Relaxed structures: amorphous Sc0.5Sn0.5O1.07N0.46 on 4H-SiC

The learned potential PET-MAD made the insulator by melting and quenching. DFT then relaxed each cell, the stacks only partly.

A periodic stack with two interfaces, and hydrogen caps where the channel is cut (C120H24N23O51Sc21Si120Sn21), relaxed in r2SCAN:
380
Lattice="9.2284 5.328 0 -9.2284 5.328 0 0 0 46.3022" pbc="T T T"
Si -3.122 5.33 0.022
Si 6.136 5.3 0.028
Si -0.041 5.358 0.014
Si 1.532 7.931 0.015
Si 4.569 7.997 0.001
Si -6.15 5.35 0.07
C -0.029 1.795 0.574
C 3.047 1.802 0.618
C -1.576 4.441 0.635
C 4.604 4.413 0.606
C 1.522 4.459 0.621
C 7.697 4.456 0.599
C -3.082 7.112 0.599
C 3.071 7.067 0.633
C 6.125 7.094 0.598
C 1.533 9.752 0.609
C -4.634 4.43 0.67
C -0.033 7.135 0.655
Si -3.078 1.777 2.497
Si -0.007 1.782 2.477
Si 3.07 1.788 2.502
Si -4.616 4.437 2.529
Si -1.542 4.439 2.509
Si 1.537 4.445 2.499
Si 4.61 4.434 2.501
Si 7.696 4.444 2.493
Si -3.075 7.11 2.493
Si -0.008 7.107 2.521
Si 3.076 7.096 2.509
Si 1.535 9.765 2.5
C -1.538 0.888 3.142
C 1.538 0.888 3.142
C -6.152 3.552 3.142
C -3.076 3.552 3.142
C 0 3.552 3.142
C 3.076 3.552 3.142
C 6.152 3.552 3.142
C -4.614 6.216 3.142
C -1.538 6.216 3.142
C 1.538 6.216 3.142
C 4.614 6.216 3.142
C 0 8.88 3.142
Si -1.538 0.888 5.036
Si 1.538 0.888 5.036
Si -6.152 3.552 5.036
Si -3.076 3.552 5.036
Si 0 3.552 5.036
Si 3.076 3.552 5.036
Si 6.152 3.552 5.036
Si -4.614 6.216 5.036
Si -1.538 6.216 5.036
Si 1.538 6.216 5.036
Si 4.614 6.216 5.036
Si 0 8.88 5.036
C -3.076 1.776 5.666
C 0 1.776 5.666
C 3.076 1.776 5.666
C -7.69 4.44 5.666
C -4.614 4.44 5.666
C -1.538 4.44 5.666
C 1.538 4.44 5.666
C 4.614 4.44 5.666
C 7.69 4.44 5.666
C -3.076 7.104 5.666
C 0 7.104 5.666
C 3.076 7.104 5.666
Si -3.076 1.776 7.554
Si 0 1.776 7.554
Si 3.076 1.776 7.554
Si -7.69 4.44 7.554
Si -4.614 4.44 7.554
Si -1.538 4.44 7.554
Si 1.538 4.44 7.554
Si 4.614 4.44 7.554
Si 7.69 4.44 7.554
Si -3.076 7.104 7.554
Si 0 7.104 7.554
Si 3.076 7.104 7.554
C 0 0 8.178
C -4.614 2.664 8.178
C -1.538 2.664 8.178
C 1.538 2.664 8.178
C 4.614 2.664 8.178
C -6.152 5.328 8.178
C -3.076 5.328 8.178
C 0 5.328 8.178
C 3.076 5.328 8.178
C 6.152 5.328 8.178
C -1.538 7.992 8.178
C 1.538 7.992 8.178
Si 0 0 10.071
Si -4.614 2.664 10.071
Si -1.538 2.664 10.071
Si 1.538 2.664 10.071
Si 4.614 2.664 10.071
Si -6.152 5.328 10.071
Si -3.076 5.328 10.071
Si 0 5.328 10.071
Si 3.076 5.328 10.071
Si 6.152 5.328 10.071
Si -1.538 7.992 10.071
Si 1.538 7.992 10.071
C -3.076 1.776 10.702
C 0 1.776 10.702
C 3.076 1.776 10.702
C -7.69 4.44 10.702
C -4.614 4.44 10.702
C -1.538 4.44 10.702
C 1.538 4.44 10.702
C 4.614 4.44 10.702
C 7.69 4.44 10.702
C -3.076 7.104 10.702
C 0 7.104 10.702
C 3.076 7.104 10.702
H -3.076 1.776 11.772
H 0 1.776 11.772
H 3.076 1.776 11.772
H -7.69 4.44 11.772
H -4.614 4.44 11.772
H -1.538 4.44 11.772
H 1.538 4.44 11.772
H 4.614 4.44 11.772
H 7.69 4.44 11.772
H -3.076 7.104 11.772
H 0 7.104 11.772
H 3.076 7.104 11.772
H -3.076 1.776 15.632
H 0 1.776 15.632
H 3.076 1.776 15.632
H -7.69 4.44 15.632
H -4.614 4.44 15.632
H -1.538 4.44 15.632
H 1.538 4.44 15.632
H 4.614 4.44 15.632
H 7.69 4.44 15.632
H -3.076 7.104 15.632
H 0 7.104 15.632
H 3.076 7.104 15.632
C -3.076 1.776 16.702
C 0 1.776 16.702
C 3.076 1.776 16.702
C -7.69 4.44 16.702
C -4.614 4.44 16.702
C -1.538 4.44 16.702
C 1.538 4.44 16.702
C 4.614 4.44 16.702
C 7.69 4.44 16.702
C -3.076 7.104 16.702
C 0 7.104 16.702
C 3.076 7.104 16.702
Si 0 0 17.333
Si -4.614 2.664 17.333
Si -1.538 2.664 17.333
Si 1.538 2.664 17.333
Si 4.614 2.664 17.333
Si -6.152 5.328 17.333
Si -3.076 5.328 17.333
Si 0 5.328 17.333
Si 3.076 5.328 17.333
Si 6.152 5.328 17.333
Si -1.538 7.992 17.333
Si 1.538 7.992 17.333
C 0 0 19.227
C -4.614 2.664 19.227
C -1.538 2.664 19.227
C 1.538 2.664 19.227
C 4.614 2.664 19.227
C -6.152 5.328 19.227
C -3.076 5.328 19.227
C 0 5.328 19.227
C 3.076 5.328 19.227
C 6.152 5.328 19.227
C -1.538 7.992 19.227
C 1.538 7.992 19.227
Si -3.076 1.776 19.85
Si 0 1.776 19.85
Si 3.076 1.776 19.85
Si -7.69 4.44 19.85
Si -4.614 4.44 19.85
Si -1.538 4.44 19.85
Si 1.538 4.44 19.85
Si 4.614 4.44 19.85
Si 7.69 4.44 19.85
Si -3.076 7.104 19.85
Si 0 7.104 19.85
Si 3.076 7.104 19.85
C -3.076 1.776 21.738
C 0 1.776 21.738
C 3.076 1.776 21.738
C -7.69 4.44 21.738
C -4.614 4.44 21.738
C -1.538 4.44 21.738
C 1.538 4.44 21.738
C 4.614 4.44 21.738
C 7.69 4.44 21.738
C -3.076 7.104 21.738
C 0 7.104 21.738
C 3.076 7.104 21.738
Si -1.538 0.888 22.369
Si 1.538 0.888 22.369
Si -6.152 3.552 22.369
Si -3.076 3.552 22.369
Si 0 3.552 22.369
Si 3.076 3.552 22.369
Si 6.152 3.552 22.369
Si -4.614 6.216 22.369
Si -1.538 6.216 22.369
Si 1.538 6.216 22.369
Si 4.614 6.216 22.369
Si 0 8.88 22.369
C -1.538 0.888 24.262
C 1.538 0.888 24.262
C -6.152 3.552 24.262
C -3.076 3.552 24.262
C 0 3.552 24.262
C 3.076 3.552 24.262
C 6.152 3.552 24.262
C -4.614 6.216 24.262
C -1.538 6.216 24.262
C 1.538 6.216 24.262
C 4.614 6.216 24.262
C 0 8.88 24.262
Si -3.077 1.782 24.913
Si -0.002 1.781 24.909
Si -7.686 4.445 24.899
Si -4.608 4.442 24.907
Si -1.53 4.436 24.904
Si 1.533 4.442 24.89
Si 4.627 4.431 24.883
Si -6.152 7.103 24.903
Si -3.067 7.104 24.908
Si -0.01 7.103 24.895
Si 3.079 7.107 24.876
Si -1.534 9.766 24.898
C 3.079 7.098 26.746
C -3.082 1.784 26.823
C 0.001 1.783 26.807
C -7.669 4.444 26.789
C -4.588 4.445 26.804
C -1.505 4.424 26.797
C 4.658 4.411 26.758
C 1.543 4.45 26.774
C -6.148 7.098 26.789
C -3.048 7.094 26.8
C -0.013 7.098 26.772
C -1.513 9.772 26.776
Si 3.118 5.309 27.295
Si 1.548 2.679 27.432
Si -9.211 5.333 27.403
Si -6.126 5.329 27.439
Si -3.021 5.324 27.413
Si 0.008 5.347 27.441
Si 6.184 5.319 27.399
Si -4.594 7.961 27.429
Si 1.526 7.982 27.355
Si 4.577 7.999 27.439
Si -1.539 2.663 27.478
Si -1.519 8.024 27.493
O 3.206 5.228 28.919
O -0.037 0.057 29.045
O 6.217 5.303 29.039
O 1.439 7.916 28.955
N 1.523 2.771 29.147
O -6.069 5.287 29.084
O -2.854 5.279 29.06
O 0.012 5.393 29.118
O -4.575 7.865 29.052
O -1.587 2.664 29.16
N 4.498 7.955 29.196
N -1.509 8.051 29.204
Sn 1.616 4.617 30.118
Sn -3.175 3.581 30.324
Sc 4.671 5.912 30.314
Sn 0.278 1.68 30.361
Sn -5.267 6.594 30.418
Sn 2.707 8.066 30.414
Sn -1.582 9.687 30.436
Sc -1.622 6.518 30.594
N 2.681 6.007 31.253
N -3.732 5.443 31.386
O -7.051 6.338 31.403
O 0.834 3.361 31.585
O 5.933 5.045 31.576
O 5.101 7.505 31.578
N -0.743 0.485 31.682
O 3.977 2.865 31.681
O -2.111 8.062 31.831
O -1.883 3.364 31.924
N 1.383 8.493 31.902
O -0.187 5.942 32.057
Sc 5.527 3.5 32.763
Sc -7.771 5.079 32.75
Sc 6.547 6.767 32.795
Sc 2.327 2.718 32.945
Sn 1.596 6.682 32.911
Sc -0.427 4.239 33.012
Sn -3.794 4.881 33.358
O -5.933 4.542 33.539
O 1.718 4.636 33.732
N 1.152 1.414 33.978
N 5.489 5.19 34.135
O -3.752 3.036 34.242
O 3.885 3.043 34.332
O -1.844 4.867 34.285
O -1.625 1.746 34.775
Sn 3.51 5.082 34.891
N 2.597 7.007 34.855
Sc -5.467 3.551 35.202
O -4.261 5.645 35.175
Sn 6.651 5.552 35.75
Sn 0.337 1.417 35.795
Sc -2.308 3.586 35.758
Sc -5.092 7.219 35.953
N 8.486 4.907 36.442
N 2.216 1.458 36.829
N -0.45 3.063 36.764
N 2.881 4.735 36.841
O 2.464 8.906 36.837
N 5.185 6.194 36.959
O -3.949 3.724 37.051
Sn 2.152 6.841 37.071
O -3.807 8.212 37.111
Sn 1.07 4.062 37.583
N 0.379 6.071 37.737
Sn -6.958 5.205 38.013
Sc 4.789 4.45 38.058
Sn -1.661 6.136 38.085
Sn -0.976 9.43 38.325
Sn 5.034 7.634 38.409
O 6.716 5.039 39.026
N 3.054 7.133 39.009
N 0.881 9.671 39.232
O 1.869 3.99 39.463
N -1.431 7.696 39.505
O -6.226 6.079 39.697
O -3.237 2.24 40.086
O 4.502 4.463 40.084
Sn 2.855 5.6 40.431
Sc 0.508 7.801 40.424
Sc 2.712 2.638 40.783
Sc 6.234 5.762 40.848
Sn -7.58 5.156 41.032
Sc -3.047 7.522 41.101
O 1.411 6.433 41.528
O 1.212 1.65 41.641
O -4.893 7.551 41.929
N 0.409 9.129 42.036
O 2.768 4.255 42.062
O 6.456 3.837 42.18
O -2.802 5.956 42.175
O -6.048 4.778 42.277
O 4.781 6.106 42.328
O 7.56 6.262 42.405
O -0.087 4.016 42.525
Sc 4.465 4.111 43.223
Sc 0.039 2.145 43.299
Sc 1.393 5.199 43.329
Sc -4.678 6.049 43.348
Sn -1.175 9.663 43.34
Sc -1.643 4.833 43.476
Sn 5.97 7.035 43.658
Sc 1.874 9.462 43.755
N -1.719 2.793 44.478
N -9.065 5.37 44.49
O 1.409 2.829 44.612
O 3.116 5.152 44.609
O 6.097 5.24 44.642
O -4.648 7.896 44.6
O -1.549 8.117 44.604
O -3.259 5.32 44.697
O -6.083 5.376 44.747
N -0.141 5.538 44.651
O 1.58 7.807 44.7
O 4.526 7.981 44.663
Si 0.018 0.024 46.215
Si -1.59 2.697 46.224
Si 1.5 2.708 46.234
Si 3.071 5.3 46.249
Si -1.542 8.014 46.231
Si -4.63 7.969 46.251

A periodic stack with two interfaces, and hydrogen caps where the channel is cut (C120H24N23O51Sc21Si120Sn21), relaxed in r2SCAN:
380
Lattice="9.2284 5.328 0 -9.2284 5.328 0 0 0 46.3441" pbc="T T T"
Si 4.616 2.706 0.005
Si 3.085 5.344 0.015
Si -1.556 8 0.048
Si 1.601 8.005 -0.004
Si -0.005 10.597 0.013
Si 6.149 5.337 0.065
C -3.065 1.794 0.618
C 0.021 1.753 0.599
C -7.66 4.437 0.643
C -1.535 4.443 0.568
C 1.546 4.449 0.595
C -4.597 4.451 0.586
C -6.142 7.104 0.623
C -3.067 7.081 0.639
C 0.024 7.12 0.603
C 3.107 7.106 0.637
C 7.669 4.434 0.681
C 4.602 4.464 0.672
Si -3.072 1.784 2.509
Si 0.005 1.774 2.495
Si 3.074 1.776 2.506
Si -7.685 4.442 2.515
Si -4.609 4.444 2.489
Si -1.542 4.442 2.477
Si 1.54 4.441 2.497
Si 4.61 4.444 2.532
Si 7.688 4.441 2.537
Si -3.082 7.098 2.516
Si 0.006 7.107 2.5
Si 3.082 7.105 2.518
C -1.538 0.888 3.142
C 1.538 0.888 3.142
C -6.152 3.552 3.142
C -3.076 3.552 3.142
C 0 3.552 3.142
C 3.076 3.552 3.142
C 6.152 3.552 3.142
C -4.614 6.216 3.142
C -1.538 6.216 3.142
C 1.538 6.216 3.142
C 4.614 6.216 3.142
C 0 8.88 3.142
Si -1.538 0.888 5.036
Si 1.538 0.888 5.036
Si -6.152 3.552 5.036
Si -3.076 3.552 5.036
Si 0 3.552 5.036
Si 3.076 3.552 5.036
Si 6.152 3.552 5.036
Si -4.614 6.216 5.036
Si -1.538 6.216 5.036
Si 1.538 6.216 5.036
Si 4.614 6.216 5.036
Si 0 8.88 5.036
C -3.076 1.776 5.666
C 0 1.776 5.666
C 3.076 1.776 5.666
C -7.69 4.44 5.666
C -4.614 4.44 5.666
C -1.538 4.44 5.666
C 1.538 4.44 5.666
C 4.614 4.44 5.666
C 7.69 4.44 5.666
C -3.076 7.104 5.666
C 0 7.104 5.666
C 3.076 7.104 5.666
Si -3.076 1.776 7.554
Si 0 1.776 7.554
Si 3.076 1.776 7.554
Si -7.69 4.44 7.554
Si -4.614 4.44 7.554
Si -1.538 4.44 7.554
Si 1.538 4.44 7.554
Si 4.614 4.44 7.554
Si 7.69 4.44 7.554
Si -3.076 7.104 7.554
Si 0 7.104 7.554
Si 3.076 7.104 7.554
C 0 0 8.178
C -4.614 2.664 8.178
C -1.538 2.664 8.178
C 1.538 2.664 8.178
C 4.614 2.664 8.178
C -6.152 5.328 8.178
C -3.076 5.328 8.178
C 0 5.328 8.178
C 3.076 5.328 8.178
C 6.152 5.328 8.178
C -1.538 7.992 8.178
C 1.538 7.992 8.178
Si 0 0 10.071
Si -4.614 2.664 10.071
Si -1.538 2.664 10.071
Si 1.538 2.664 10.071
Si 4.614 2.664 10.071
Si -6.152 5.328 10.071
Si -3.076 5.328 10.071
Si 0 5.328 10.071
Si 3.076 5.328 10.071
Si 6.152 5.328 10.071
Si -1.538 7.992 10.071
Si 1.538 7.992 10.071
C -3.076 1.776 10.702
C 0 1.776 10.702
C 3.076 1.776 10.702
C -7.69 4.44 10.702
C -4.614 4.44 10.702
C -1.538 4.44 10.702
C 1.538 4.44 10.702
C 4.614 4.44 10.702
C 7.69 4.44 10.702
C -3.076 7.104 10.702
C 0 7.104 10.702
C 3.076 7.104 10.702
H -3.076 1.776 11.772
H 0 1.776 11.772
H 3.076 1.776 11.772
H -7.69 4.44 11.772
H -4.614 4.44 11.772
H -1.538 4.44 11.772
H 1.538 4.44 11.772
H 4.614 4.44 11.772
H 7.69 4.44 11.772
H -3.076 7.104 11.772
H 0 7.104 11.772
H 3.076 7.104 11.772
H -3.076 1.776 15.632
H 0 1.776 15.632
H 3.076 1.776 15.632
H -7.69 4.44 15.632
H -4.614 4.44 15.632
H -1.538 4.44 15.632
H 1.538 4.44 15.632
H 4.614 4.44 15.632
H 7.69 4.44 15.632
H -3.076 7.104 15.632
H 0 7.104 15.632
H 3.076 7.104 15.632
C -3.076 1.776 16.702
C 0 1.776 16.702
C 3.076 1.776 16.702
C -7.69 4.44 16.702
C -4.614 4.44 16.702
C -1.538 4.44 16.702
C 1.538 4.44 16.702
C 4.614 4.44 16.702
C 7.69 4.44 16.702
C -3.076 7.104 16.702
C 0 7.104 16.702
C 3.076 7.104 16.702
Si 0 0 17.333
Si -4.614 2.664 17.333
Si -1.538 2.664 17.333
Si 1.538 2.664 17.333
Si 4.614 2.664 17.333
Si -6.152 5.328 17.333
Si -3.076 5.328 17.333
Si 0 5.328 17.333
Si 3.076 5.328 17.333
Si 6.152 5.328 17.333
Si -1.538 7.992 17.333
Si 1.538 7.992 17.333
C 0 0 19.227
C -4.614 2.664 19.227
C -1.538 2.664 19.227
C 1.538 2.664 19.227
C 4.614 2.664 19.227
C -6.152 5.328 19.227
C -3.076 5.328 19.227
C 0 5.328 19.227
C 3.076 5.328 19.227
C 6.152 5.328 19.227
C -1.538 7.992 19.227
C 1.538 7.992 19.227
Si -3.076 1.776 19.85
Si 0 1.776 19.85
Si 3.076 1.776 19.85
Si -7.69 4.44 19.85
Si -4.614 4.44 19.85
Si -1.538 4.44 19.85
Si 1.538 4.44 19.85
Si 4.614 4.44 19.85
Si 7.69 4.44 19.85
Si -3.076 7.104 19.85
Si 0 7.104 19.85
Si 3.076 7.104 19.85
C -3.076 1.776 21.738
C 0 1.776 21.738
C 3.076 1.776 21.738
C -7.69 4.44 21.738
C -4.614 4.44 21.738
C -1.538 4.44 21.738
C 1.538 4.44 21.738
C 4.614 4.44 21.738
C 7.69 4.44 21.738
C -3.076 7.104 21.738
C 0 7.104 21.738
C 3.076 7.104 21.738
Si -1.538 0.888 22.369
Si 1.538 0.888 22.369
Si -6.152 3.552 22.369
Si -3.076 3.552 22.369
Si 0 3.552 22.369
Si 3.076 3.552 22.369
Si 6.152 3.552 22.369
Si -4.614 6.216 22.369
Si -1.538 6.216 22.369
Si 1.538 6.216 22.369
Si 4.614 6.216 22.369
Si 0 8.88 22.369
C -1.538 0.888 24.262
C 1.538 0.888 24.262
C -6.152 3.552 24.262
C -3.076 3.552 24.262
C 0 3.552 24.262
C 3.076 3.552 24.262
C 6.152 3.552 24.262
C -4.614 6.216 24.262
C -1.538 6.216 24.262
C 1.538 6.216 24.262
C 4.614 6.216 24.262
C 0 8.88 24.262
Si -0.005 1.771 24.899
Si 3.074 1.78 24.889
Si -7.696 4.443 24.878
Si -4.622 4.438 24.899
Si -1.53 4.437 24.898
Si 1.544 4.442 24.902
Si 4.604 4.435 24.904
Si -3.081 7.103 24.886
Si 0.003 7.106 24.892
Si 3.081 7.097 24.906
Si 6.155 7.101 24.904
Si -1.537 9.763 24.885
C -7.71 4.451 26.744
C -0.019 1.755 26.789
C 3.06 1.786 26.769
C -4.637 4.434 26.799
C -1.523 4.432 26.793
C 1.546 4.441 26.784
C 4.588 4.416 26.807
C -3.092 7.091 26.757
C 0.012 7.117 26.773
C 3.09 7.088 26.802
C 6.158 7.082 26.817
C -1.549 9.739 26.76
Si -1.532 2.661 27.422
Si 1.515 2.669 27.399
Si -3.074 5.321 27.365
Si 6.143 5.264 27.377
Si -6.199 5.354 27.377
Si 0.024 5.354 27.418
Si -4.63 7.961 27.418
Si -1.552 7.962 27.393
Si 1.557 8.023 27.36
Si 4.624 7.983 27.434
Si -0.033 10.62 27.41
Si 3.069 5.315 27.489
O 1.394 2.639 29.025
O 6.124 5.156 29.018
O -3.048 5.273 28.986
O -6.362 5.418 29.013
O -1.633 7.921 29.008
O 1.695 8.134 28.992
O -4.509 2.657 29.092
O -1.565 2.664 29.113
N 0.108 5.457 29.121
O -4.643 7.902 29.074
O -0.081 10.553 29.066
O 3.071 5.331 29.165
Sc 6.169 6.727 30.116
Sc 1.197 0.976 30.175
Sc -5.734 3.917 30.242
Sn 1.521 6.518 30.201
Sn -0.369 3.918 30.289
Sn -3.44 6.65 30.304
Sc -1.28 9.119 30.553
Sc 4.331 4.08 30.671
O 2.834 7.619 31.314
N -3.082 8.366 31.33
O 0.351 2.449 31.414
N -4.536 5.25 31.428
O 7.611 5.722 31.393
O -7.332 4.927 31.539
O 5.004 5.841 31.483
O 0.081 7.664 31.469
O -1.611 4.862 31.565
O 1.193 5.128 31.71
N 3.39 2.81 32.156
Sc 1.755 8.52 32.68
Sn -5.97 5.984 32.881
Sn 1.502 3.229 32.96
Sc -3.175 4.83 32.988
Sn -0.263 6.03 32.979
Sn 6.43 6.034 33.025
Sc -3.628 7.921 33.333
O -2.064 6.566 33.502
N -3.251 2.715 33.652
O -6.037 3.909 33.905
N 1.733 1.435 33.967
N 0.017 4.217 34.046
N 5.752 4.445 34.141
O -4.39 6.157 34.079
O 0.81 7.422 34.093
N -1.34 0.933 34.719
Sn -1.373 3.045 35.073
Sn -4.702 2.893 35.268
Sn 0.647 0.737 35.438
Sn 6.48 5.138 35.863
Sc 0.999 8.016 36.024
N -2.978 3.802 36.17
O 5.052 6.387 36.492
N 2.987 7.989 36.648
N -0.052 2.289 36.715
O -0.082 6.583 36.808
N 1.049 10.048 36.873
N 7.447 4.436 37.42
O 2.81 4.32 37.59
Sc 3.421 6.208 37.782
Sn 1.254 3.243 37.919
Sn -2.911 3.553 38.147
Sc -6.445 4.224 38.216
Sc -0.223 0.365 38.373
Sn -0.471 6.163 38.638
O -2.366 5.345 38.972
O 1.596 6.807 39.042
Sn 6.576 3.824 39.102
O 0.168 4.367 39.215
O -5.789 5.921 39.202
O -1.974 2.198 39.341
N -4.615 3.436 39.278
O 0.961 1.875 39.384
O -1.222 7.709 39.61
O 1.272 9.735 39.57
O 4.159 5.966 39.72
O 8.002 4.971 40.033
Sc -4.25 5.304 40.232
Sc -0.522 3.011 40.686
Sc 5.535 7.352 40.677
Sc -7.203 5.894 40.837
Sn -0.028 8.827 40.846
Sn 2.332 6.359 40.854
Sn 4.487 4.142 40.989
O -2.613 3.407 41.725
N 2.602 4.513 41.665
O 0.427 1.615 41.842
O 0.755 7.163 41.77
N -5.457 5.287 41.897
O -4.064 7.83 42.006
N 5.651 5.446 42.12
O 3.653 7.481 42.091
O -0.21 4.273 42.286
O -1.356 8.744 42.309
O 1.252 9.697 42.269
Sc -6.224 3.866 43.18
Sc 6.275 3.695 43.414
Sn -1.83 4.252 43.458
Sc 1.484 4.463 43.461
Sc -4.715 6.453 43.463
Sn 4.592 6.288 43.603
Sc 0.055 8.48 43.691
Sn 0.123 1.455 43.771
N 1.591 2.683 44.545
N -3.119 5.414 44.467
N -1.441 2.581 44.552
O -6.072 5.332 44.674
O 0.019 5.355 44.659
O 3.072 5.393 44.672
O 1.744 8.042 44.705
O 4.572 7.992 44.658
N -4.458 8.079 44.685
N -0.046 10.374 44.675
O 6.05 5.352 44.775
O -1.59 8.052 44.774
Si -3.071 5.346 46.209
Si -4.601 2.683 46.332
Si -1.512 2.655 46.279
Si 1.568 2.673 46.275
Si -6.143 5.338 46.312
Si 0.004 5.35 46.294
